Relaxed structures: P-3m1 CaI2(0001) on P63/mmc BN(0001)

4 cells of CaI2(0001) on 13 of BN(0001), with [1-210] along [7-5-20]; the film is strained by +0.9% and +0.9% in the plane and −1.3% along its normal. The learned potential PET-MAD placed the film on the substrate, for up to three pairs of terminations. DFT then relaxed up to 6 Å on each side of the interface, with the rest of the substrate held and the rest of the film rigid, and the same atoms of each slab alone.

The strained slab of P-3m1 CaI2(0001) alone (12 Ca and 24 I atoms), relaxed in r2SCAN+rVV10:
36
Lattice="-2.5023 8.6682 0 -6.2557 -6.5011 0 0 0 30.72" pbc="T T F"
I -5.104 -0.808 6.646
I -1.976 2.442 6.646
I -6.355 3.526 6.646
I -3.227 6.777 6.646
Ca -6.354 -5.864 8.399
Ca -3.227 -2.613 8.399
Ca -7.606 -1.53 8.399
Ca -4.478 1.721 8.399
I -5.728 -3.334 10.158
I -2.6 -0.084 10.158
I -6.979 1 10.158
I -3.851 4.25 10.158
I -5.101 -0.808 13.607
I -1.973 2.443 13.607
I -6.352 3.526 13.607
I -3.225 6.777 13.607
Ca -6.353 -5.864 15.363
Ca -3.225 -2.614 15.363
Ca -7.604 -1.53 15.363
Ca -4.476 1.72 15.363
I -5.727 -3.336 17.119
I -2.599 -0.085 17.119
I -6.978 0.998 17.119
I -3.85 4.249 17.119
I -5.101 -0.812 20.56
I -1.973 2.438 20.56
I -6.352 3.522 20.56
I -3.225 6.772 20.56
Ca -6.351 -5.871 22.321
Ca -3.223 -2.62 22.321
Ca -7.602 -1.537 22.321
Ca -4.474 1.714 22.321
I -5.726 -3.342 24.074
I -2.598 -0.091 24.074
I -6.977 0.992 24.074
I -3.849 4.243 24.074
